Relaxed surfaces of BeSnNb6 (Pm-3)

Miller indices refer to the conventional cell with roughly a = 5.2 Å. A slab's termination, or an adsorbate's site, needn't be the most stable one. Unless it was free, the lattice is the bulk crystal's, which may come from another functional.

A (210) slab (10 Be, 60 Nb and 10 Sn atoms), relaxed in r2SCAN:
80
Lattice="10.369 0 0 0 11.5929 0 0 0 26.3729" pbc="T T F"
Be 10.325 11.303 7.921
Sn 2.512 3.324 8.171
Sn 7.709 3.328 8.153
Nb 4.385 5.766 8.366
Nb 9.551 5.773 8.373
Nb 2.484 0.33 8.543
Nb 7.824 0.325 8.547
Nb 1.798 6.118 8.488
Nb 6.982 6.133 8.477
Nb 3.832 8.788 8.712
Nb 9.04 8.894 8.673
Nb 1.205 9.056 8.705
Nb 6.392 8.968 8.751
Nb 10.271 2.375 9.106
Nb 5.097 2.498 9.209
Nb 5.193 0.005 10.168
Be 0.086 7.098 10.209
Be 5.276 7.059 10.229
Nb 0.009 0 10.297
Nb 2.599 1.635 10.689
Nb 7.727 1.637 10.69
Nb 3.778 4.528 10.74
Nb 8.963 4.503 10.719
Nb 2.65 7.387 10.723
Nb 7.85 7.392 10.72
Nb 1.132 4.621 10.779
Nb 6.32 4.624 10.812
Sn 2.619 10.309 10.912
Sn 7.803 10.311 10.914
Nb 0.032 9.199 11.627
Nb 5.219 9.202 11.592
Be 5.149 2.229 11.916
Be 10.331 2.238 11.922
Nb 0.015 7.025 12.757
Nb 5.196 7.041 12.776
Nb 7.771 2.878 12.949
Nb 2.576 2.872 12.952
Nb 6.431 0.014 13.134
Nb 3.945 11.576 13.148
Nb 1.244 0.006 13.178
Sn 2.594 5.791 13.163
Sn 7.779 5.791 13.163
Nb 9.127 11.568 13.192
Nb 2.613 8.71 13.374
Nb 7.787 8.704 13.377
Nb 10.362 4.54 13.55
Nb 5.174 4.557 13.569
Be 5.227 9.344 14.404
Be 0.04 9.353 14.41
Nb 5.157 2.383 14.699
Nb 10.339 2.38 14.734
Sn 2.57 1.272 15.414
Sn 7.755 1.271 15.412
Nb 4.057 6.961 15.547
Nb 9.238 6.958 15.515
Nb 2.539 4.195 15.603
Nb 7.708 4.19 15.607
Nb 1.411 7.054 15.586
Nb 6.594 7.079 15.607
Nb 2.59 9.947 15.637
Nb 7.83 9.944 15.636
Nb 5.18 11.582 16.029
Be 5.103 4.484 16.117
Be 10.282 4.522 16.097
Nb 10.365 11.577 16.159
Nb 0.092 9.084 17.117
Nb 5.287 9.207 17.22
Nb 3.984 2.526 17.621
Nb 9.166 2.614 17.576
Nb 1.357 2.794 17.614
Nb 6.518 2.688 17.653
Nb 8.576 5.449 17.849
Nb 3.391 5.464 17.838
Nb 2.705 11.252 17.783
Nb 7.734 11.257 17.779
Nb 0.804 5.816 17.961
Nb 6.007 5.809 17.953
Sn 2.677 8.258 18.155
Sn 7.849 8.254 18.173
Be 5.233 0.279 18.405

A (210) slab (5 Be, 30 Nb and 5 Sn atoms), relaxed in r2SCAN with the first 16 atoms held:
40
Lattice="5.1845 0 0 0 11.5929 0 0 0 25.8226" pbc="T T F"
Nb 0 4.578 10.927
Be 0 9.274 11.477
Nb 0 2.377 12.027
Sn 2.592 1.159 12.636
Nb 1.231 6.956 12.636
Nb 3.954 6.956 12.636
Nb 2.592 9.825 12.577
Nb 2.592 4.087 12.695
Nb 0 11.534 13.245
Be 0 4.637 13.795
Nb 0 9.333 14.346
Nb 2.592 5.187 14.896
Nb 1.231 2.319 14.955
Nb 3.954 2.319 14.955
Sn 2.592 8.115 14.955
Nb 2.592 11.043 15.013
Sn 2.592 10.444 7.619
Nb 0 0.335 7.748
Nb 2.592 1.845 7.991
Nb 2.592 7.433 8.048
Nb 1.343 4.506 8.144
Nb 3.842 4.506 8.144
Nb 0 9.417 8.681
Be 0 2.367 9.38
Nb 0 7.021 9.568
Nb 1.244 0.004 10.239
Nb 3.941 0.004 10.239
Nb 2.592 8.717 10.214
Nb 2.592 2.872 10.272
Sn 2.592 5.815 10.368
Nb 0 6.834 15.426
Be 0 11.565 15.906
Nb 0 4.608 16.636
Nb 2.592 0.564 17.177
Nb 1.317 9.346 17.179
Nb 3.867 9.346 17.179
Nb 2.592 6.474 17.261
Nb 0 2.08 17.496
Sn 2.592 3.526 17.549
Be 0 7.124 17.851

A (111) slab (8 Be, 48 Nb and 8 Sn atoms), relaxed in r2SCAN:
64
Lattice="7.332 0 0 0 12.6993 0 0 0 26.7531" pbc="T T F"
Be 0.005 12.687 8.083
Nb 2.969 0.662 8.279
Nb 5.314 2.211 8.317
Nb 2.755 3.372 8.312
Nb 1.546 8.644 8.312
Nb 6.418 9.852 8.329
Nb 6.667 7.033 8.358
Sn 0.006 4.233 8.722
Sn 3.662 10.589 8.761
Nb 5.429 0.113 9.696
Nb 1.061 1.579 9.696
Nb 4.492 4.602 9.678
Nb 1.755 6.515 9.695
Nb 4.763 7.944 9.698
Nb 0.856 11 9.723
Be 3.667 2.1 10.49
Be 0.003 8.486 10.514
Nb 1.883 4.181 11.042
Nb 6.453 5.896 11.047
Nb 6.342 2.66 11.079
Nb 2.689 8.985 11.066
Nb 5.517 10.516 11.111
Nb 2.788 12.221 11.11
Sn 7.324 0.003 11.914
Sn 3.675 6.35 11.893
Nb 4.534 0.446 12.627
Nb 1.791 2.193 12.622
Nb 4.667 3.705 12.594
Nb 0.895 6.809 12.628
Nb 5.445 8.532 12.635
Nb 0.994 10.063 12.66
Be 7.33 4.23 13.38
Be 3.668 10.586 13.373
Nb 6.464 1.67 14.126
Nb 2.672 4.753 14.093
Nb 5.553 6.284 14.119
Nb 2.771 8.006 14.125
Nb 1.875 12.623 14.131
Nb 6.331 11.111 14.159
Sn 3.674 2.114 14.839
Sn 7.323 8.466 14.86
Nb 0.878 2.595 15.643
Nb 5.481 4.3 15.643
Nb 0.977 5.83 15.687
Nb 4.545 8.92 15.707
Nb 1.783 10.634 15.711
Nb 4.656 12.156 15.674
Be 3.663 6.33 16.239
Be -0.001 0.016 16.263
Nb 2.81 3.816 17.03
Nb 2.605 0.538 17.058
Nb 5.569 2.004 17.057
Nb 6.235 6.872 17.055
Nb 1.911 8.301 17.058
Nb 6.506 10.214 17.075
Sn 0.004 4.227 17.992
Sn 3.66 10.583 18.031
Nb 4.58 4.964 18.425
Nb 2.12 6.172 18.442
Nb 4.331 7.783 18.395
Nb 0.911 11.444 18.442
Nb 5.684 12.605 18.436
Nb 0.697 1.455 18.474
Be 3.661 2.129 18.67

A (100) slab (3 Be, 18 Nb and 3 Sn atoms), relaxed in r2SCAN with the first 8 atoms held:
24
Lattice="5.1845 0 0 0 5.1845 0 0 0 28.9717" pbc="T T F"
Nb 0 2.592 12.574
Be 0 0 13.805
Nb 2.592 1.231 13.805
Nb 2.592 3.954 13.805
Nb 0 2.592 15.036
Nb 1.231 0 16.397
Nb 3.954 0 16.397
Sn 2.592 2.592 16.397
Nb 0 2.592 7.412
Nb 2.592 1.331 8.606
Nb 2.592 3.854 8.606
Be 0 0 8.794
Nb 0 2.592 9.787
Nb 1.244 0 11.248
Nb 3.941 0 11.248
Sn 2.592 2.592 11.215
Nb 0 2.592 17.693
Be 0 0 18.868
Nb 2.592 1.264 19.012
Nb 2.592 3.921 19.012
Nb 0 2.592 20.418
Nb 1.208 0 21.278
Nb 3.976 0 21.278
Sn 2.592 2.592 21.792

A (211) slab (5 Be, 30 Nb and 5 Sn atoms), relaxed in r2SCAN:
40
Lattice="7.332 0 0 0 8.9798 0 0 0 24.3581" pbc="T T F"
Sn 3.673 1.393 7.682
Nb 0.926 2.494 7.691
Nb 6.086 6.618 7.698
Nb 5.647 3.558 8.016
Nb 1.956 7.965 8.082
Be 3.597 5.913 8.433
Nb 6.546 0.884 8.586
Nb 0.819 5.203 8.553
Nb 2.655 3.723 9.545
Nb 4.544 8.189 9.458
Nb 1.785 0.79 9.951
Nb 5.53 5.162 10.005
Be 7.33 3.016 10.139
Sn 7.298 7.487 10.116
Nb 4.653 2.212 10.483
Nb 2.74 6.824 10.669
Nb 6.356 0.784 11.626
Nb 0.884 5.19 11.656
Nb 1.885 2.179 12.092
Be 3.666 0 12.179
Sn 3.666 4.49 12.179
Nb 5.447 6.801 12.266
Nb 6.448 3.79 12.702
Nb 0.976 8.196 12.732
Nb 4.592 2.156 13.689
Nb 2.679 6.768 13.875
Sn 0.034 1.493 14.242
Be 0.002 5.964 14.219
Nb 1.802 3.818 14.353
Nb 5.547 8.19 14.407
Nb 4.677 5.256 14.813
Nb 2.788 0.791 14.9
Nb 6.513 3.777 15.805
Nb 0.786 8.095 15.772
Be 3.735 3.066 15.925
Nb 5.376 1.014 16.277
Nb 1.685 5.421 16.342
Nb 1.246 2.362 16.66
Nb 6.406 6.485 16.667
Sn 3.659 7.587 16.676

A (321) slab (8 Be, 48 Nb and 8 Sn atoms), relaxed in r2SCAN:
64
Lattice="8.9798 0 0 2.9933 11.1998 0 0 0 25.137" pbc="T T F"
Sn 1.221 3.196 7.489
Nb 3.325 1.245 7.636
Nb 7.569 10.109 7.597
Nb 4.545 10.615 7.95
Nb 2.457 5.789 8.001
Nb 7.967 4.905 8.2
Be 5.919 3.218 8.274
Nb 6.428 8.151 8.306
Nb 3.405 8.282 8.659
Sn 10.391 10.342 8.768
Nb 5.137 5.831 8.902
Nb 9.746 7.415 9.145
Nb 8.298 1.834 9.179
Nb 5.221 0.994 9.429
Nb 3.691 3.836 9.489
Be 6.202 10.529 9.661
Nb 2.192 1.718 10.099
Nb 9.709 4.636 10.082
Nb 6.862 3.587 10.515
Be 2.968 6.348 10.565
Sn 7.427 6.46 10.554
Nb 8.215 9.264 10.551
Nb 5.092 8.215 10.749
Nb 3.703 10.97 10.72
Nb 11.156 8.943 11.443
Nb 6.799 0.597 11.495
Sn 4.521 2.385 11.894
Be 8.933 2.421 11.855
Nb 5.163 5.226 11.904
Nb 6.869 10.767 12.039
Nb 2.198 4.142 12.152
Nb 9.76 7.044 12.18
Nb 8.199 4.956 12.957
Nb 6.782 7.857 12.985
Nb 2.111 1.233 13.098
Nb 3.816 6.774 13.233
Sn 4.459 9.614 13.243
Be 9.026 9.579 13.282
Nb 8.167 0.203 13.642
Nb 6.803 3.057 13.694
Nb 5.277 1.03 14.417
Nb 3.888 3.784 14.388
Nb 0.765 2.736 14.586
Sn 1.552 5.54 14.583
Be 6.012 5.652 14.572
Nb 11.098 8.413 14.622
Nb 6.788 10.282 15.038
Nb 8.25 7.364 15.055
Be 2.778 1.47 15.476
Nb 5.289 8.164 15.648
Nb 3.758 11.006 15.708
Nb 8.213 4.585 15.992
Nb 9.661 10.166 15.959
Nb 3.843 6.169 16.235
Sn 7.569 1.658 16.369
Nb 5.575 3.718 16.478
Nb 2.551 3.848 16.831
Nb 9.992 7.095 16.937
Be 3.061 8.782 16.863
Nb 6.522 6.211 17.136
Nb 4.435 1.384 17.187
Nb 1.411 1.891 17.54
Nb 5.655 10.755 17.501
Sn 7.759 8.803 17.648

A (221) slab (12 Be, 72 Nb and 12 Sn atoms), relaxed in r2SCAN:
96
Lattice="11.5929 0 0 -4.6371 13.9114 0 0 0 25.149" pbc="T T F"
Sn 1.167 0.416 7.269
Nb 5.684 12.803 7.647
Nb 8.115 5.927 7.696
Nb 8.13 0.499 8.068
Nb 5.838 7.438 8.066
Nb 5.611 4.742 8.351
Nb -2.629 11.693 8.39
Nb 3.199 11.686 8.378
Nb -0.188 4.65 8.461
Nb 10.372 1.453 8.815
Be 2.404 4.708 8.838
Be 0.001 11.688 8.834
Nb 8.046 8.433 8.854
Sn 5.763 1.911 8.985
Sn 3.441 8.851 8.972
Nb 3.348 0.329 9.139
Nb 8.153 3.856 9.134
Nb 0.998 7.283 9.172
Nb 5.806 10.792 9.17
Nb 1.233 2.329 9.504
Nb -1.113 9.317 9.543
Nb -1.719 6.197 9.88
Nb -4.088 13.125 9.94
Nb 4.214 6.154 9.977
Nb 1.863 13.104 9.981
Be 7.025 6.201 10.105
Be 4.672 13.157 10.102
Nb 3.46 2.991 10.508
Nb 1.081 9.915 10.474
Nb 8.141 1.686 10.794
Nb 5.833 8.637 10.776
Sn -1.136 3.485 10.892
Nb 1.096 5.363 10.861
Sn -3.456 10.45 10.897
Nb -1.241 12.312 10.883
Nb 5.847 3.933 11.183
Nb 3.517 10.878 11.192
Be 2.313 0.786 11.737
Nb 5.184 0.795 11.721
Nb 11.092 0.771 11.699
Nb 8.766 7.728 11.686
Nb 2.835 7.757 11.713
Be -0.007 7.743 11.758
Nb 8.083 4.583 12.139
Nb 5.753 11.533 12.141
Nb 1.2 3.224 12.587
Sn 3.484 5.037 12.577
Nb 5.771 6.828 12.567
Nb -1.134 10.175 12.582
Sn 1.153 11.965 12.572
Nb 3.437 13.779 12.562
Nb -1.116 5.47 13.008
Nb -3.446 12.42 13.01
Nb 4.09 2.297 13.428
Be 6.961 2.305 13.412
Nb 9.775 2.321 13.45
Nb 1.802 9.246 13.436
Be 4.644 9.26 13.391
Nb 7.464 9.275 13.463
Nb 1.12 6.125 13.957
Nb -1.21 13.07 13.966
Nb 5.878 4.691 14.266
Sn 8.093 6.553 14.252
Nb 3.541 11.64 14.288
Sn 5.773 13.518 14.257
Nb 1.133 1.405 14.355
Nb -1.196 8.366 14.373
Nb 5.815 0.1 14.64
Nb 3.556 7.087 14.675
Be -0.035 3.846 15.047
Be -2.388 10.801 15.044
Nb 2.774 3.899 15.168
Nb 8.725 3.878 15.209
Nb 0.423 10.849 15.172
Nb 6.357 10.806 15.269
Nb 8.042 0.762 15.645
Nb 5.75 7.686 15.606
Nb 5.927 2.763 16.01
Nb -1.169 6.211 15.979
Nb 3.639 9.719 15.977
Nb -3.516 13.146 16.015
Sn 3.511 1.18 16.164
Sn 1.196 8.152 16.177
Nb 10.495 1.638 16.334
Be 4.636 5.315 16.315
Nb 8.184 8.57 16.295
Be 2.233 12.295 16.311
Nb 4.826 12.353 16.688
Nb 1.439 5.317 16.771
Nb 7.267 5.31 16.759
Nb -0.974 12.261 16.798
Nb 1.145 2.593 17.081
Nb -1.201 9.565 17.083
Nb -1.047 4.2 17.502
Nb -3.478 11.076 17.453
Sn 8.107 2.676 17.88

A (201) slab (10 Be, 60 Nb and 10 Sn atoms), relaxed in r2SCAN:
80
Lattice="5.1845 0 0 0 23.1857 0 0 0 26.3729" pbc="T T F"
Sn 2.592 1.157 7.347
Nb 2.592 8.314 8.103
Nb 2.592 19.882 8.089
Nb 0 0.738 8.594
Nb 0 6.751 8.648
Nb 0 18.337 8.63
Nb 0 12.375 8.688
Nb 1.208 3.342 8.77
Nb 3.977 3.342 8.77
Nb 1.181 14.916 8.802
Nb 4.004 14.916 8.802
Be 0 9.366 8.868
Be 0 20.988 8.857
Nb 2.592 10.382 9.186
Nb 2.592 21.981 9.154
Sn 2.592 5.822 9.526
Sn 2.592 17.411 9.517
Nb 2.592 1.155 10.325
Nb 2.592 12.779 10.282
Nb 0 16.777 10.734
Nb 0 5.216 10.772
Nb 0 11.094 10.847
Nb 1.234 8.113 10.873
Nb 3.951 8.113 10.873
Nb 1.227 19.693 10.867
Nb 3.958 19.693 10.867
Nb 0 22.666 10.867
Be 0 2.282 10.958
Be 0 13.873 10.981
Nb 2.592 3.49 11.392
Nb 2.592 15.092 11.401
Sn 2.592 10.42 12.073
Sn 2.592 21.986 12.061
Nb 2.592 5.883 12.555
Nb 2.592 17.482 12.562
Nb 0 4.135 13.145
Nb 0 15.714 13.139
Nb 1.242 1.143 13.182
Nb 3.942 1.143 13.182
Be 0 6.956 13.186
Nb 0 9.776 13.227
Nb 1.242 12.768 13.191
Nb 3.942 12.768 13.191
Be 0 18.549 13.186
Nb 0 21.383 13.234
Nb 2.592 8.029 13.818
Nb 2.592 19.615 13.811
Sn 2.592 3.491 14.3
Sn 2.592 15.112 14.311
Nb 2.592 10.422 14.98
Nb 2.592 22.006 14.971
Be 0 0.038 15.392
Be 0 11.63 15.415
Nb 0 2.818 15.526
Nb 1.234 5.799 15.499
Nb 3.951 5.799 15.499
Nb 0 14.432 15.506
Nb 1.227 17.404 15.506
Nb 3.958 17.404 15.506
Nb 0 8.695 15.601
Nb 0 20.32 15.639
Nb 2.592 12.757 16.048
Nb 2.592 1.132 16.091
Sn 2.592 8.09 16.847
Sn 2.592 19.686 16.855
Nb 2.592 3.529 17.187
Nb 2.592 15.116 17.219
Be 0 4.546 17.505
Be 0 16.109 17.516
Nb 1.208 10.569 17.602
Nb 3.977 10.569 17.602
Nb 1.181 22.181 17.571
Nb 4.004 22.181 17.571
Nb 0 1.536 17.685
Nb 0 7.161 17.725
Nb 0 18.76 17.743
Nb 0 13.173 17.779
Nb 2.592 5.598 18.27
Nb 2.592 17.215 18.284
Sn 2.592 12.755 19.025
